Relaxed surfaces of NZr2Pt2 (P-3m1)

Miller indices refer to the conventional cell with roughly a = 3.3 Å, c = 8.3 Å. A slab's termination, or an adsorbate's site, needn't be the most stable one. Unless it was free, the lattice is the bulk crystal's, which may come from another functional.

A (0001) slab (2 N, 4 Pt and 4 Zr atoms), relaxed in r2SCAN:
10
Lattice="3.3769 0 0 -1.6884 2.9245 0 0 0 29.6256" pbc="T T F"
Pt 0 1.95 7.581
Zr 1.688 0.975 9.366
N 0 0 10.663
Zr 0 1.95 11.997
Pt 1.688 0.975 13.856
Pt 0 1.95 15.769
Zr 1.688 0.975 17.629
N 0 0 18.962
Zr 0 1.95 20.26
Pt 1.688 0.975 22.044

A (01-11) slab (6 N, 12 Pt and 12 Zr atoms), relaxed in r2SCAN with the first 10 atoms held:
30
Lattice="3.3769 0 0 -1.6884 8.7754 0 0 0 30.3461" pbc="T T F"
Pt 1.688 7.08 13.015
Zr 1.688 0.381 13.315
N 0 1.949 13.794
Zr 1.688 3.517 14.274
Pt 0 5.593 14.574
Pt 0 8.055 15.772
Zr 0 1.356 16.072
N 1.688 2.924 16.552
Zr 0 4.492 17.031
Pt 1.688 6.568 17.331
Zr 0 7.935 7.719
N 0 0.589 8.096
Pt 1.688 6.135 8.722
Zr 1.688 1.955 8.891
Pt 0 4.026 9.298
Zr 1.688 8.48 10.332
Pt 0 6.461 10.897
N 1.688 1.165 11.031
Zr 0 2.57 11.581
Pt 1.688 4.595 11.885
Pt 0 0.278 18.461
Zr 1.688 2.303 18.765
N 0 3.708 19.315
Pt 0 7.188 19.449
Zr 1.688 5.168 20.014
Pt 1.688 0.847 21.048
Zr 0 2.918 21.455
Pt 1.688 7.514 21.624
N 1.688 4.284 22.25
Zr 0 5.713 22.627

A (01-12) slab (6 N, 12 Pt and 12 Zr atoms), relaxed in r2SCAN with the first 10 atoms held:
30
Lattice="3.3769 0 0 0 10.1324 0 0 0 27.4228" pbc="T T F"
Pt 0 7.095 12.276
Zr 1.688 1.737 12.483
N 0 3.376 12.517
Zr 1.688 5.016 12.552
Pt 0 9.79 12.759
Pt 1.688 8.783 14.664
Zr 0 3.425 14.871
N 1.688 5.064 14.905
Zr 0 6.704 14.94
Pt 1.688 1.346 15.147
Pt 0 3.482 7.516
Pt 0 6.292 7.647
Zr 1.688 8.299 7.813
Zr 1.688 1.472 7.941
N 0 10.005 7.885
Pt 1.688 5.275 9.644
N 1.688 1.56 10.086
Zr 0 3.297 10.186
Zr 0 10.007 10.183
Pt 1.688 7.915 10.333
Pt 0 0.526 17.09
Zr 1.688 5.143 17.237
Zr 1.688 8.566 17.239
N 0 6.881 17.337
Pt 0 3.166 17.778
Zr 0 6.969 19.481
N 1.688 8.568 19.538
Zr 0 0.142 19.609
Pt 1.688 2.148 19.776
Pt 1.688 4.959 19.907

A (01-13) slab (6 N, 12 Pt and 12 Zr atoms), relaxed in r2SCAN with the first 12 atoms held:
30
Lattice="3.3769 0 0 -1.6884 12.0594 0 0 0 26.9781" pbc="T T F"
Pt 0 7.853 11.513
Pt 0 10.59 11.452
Zr 1.688 5.869 12.195
N 0 4.255 12.486
Zr 1.688 2.641 12.776
Pt 0 0.658 13.459
Pt 1.688 9.98 13.519
Zr 0 7.997 14.202
N 1.688 6.383 14.492
Zr 0 4.769 14.783
Pt 1.688 0.048 15.526
Pt 1.688 2.785 15.465
Pt 0 3.428 7.598
Zr 1.689 1.526 8.343
N 1.688 12.048 8.589
Zr -0.001 10.326 8.92
Pt 1.688 8.355 9.346
Pt 1.688 5.636 9.422
Zr 0 3.755 10.234
N 1.688 2.053 10.436
Zr 0 0.482 10.851
Zr 1.688 10.156 16.127
N 0.001 8.585 16.543
Zr 1.689 6.883 16.744
Pt 0 2.283 17.632
Pt 0.001 5.002 17.556
Zr 1.689 0.312 18.058
N 1.689 10.649 18.389
Zr 0 9.112 18.635
Pt 1.689 7.21 19.38
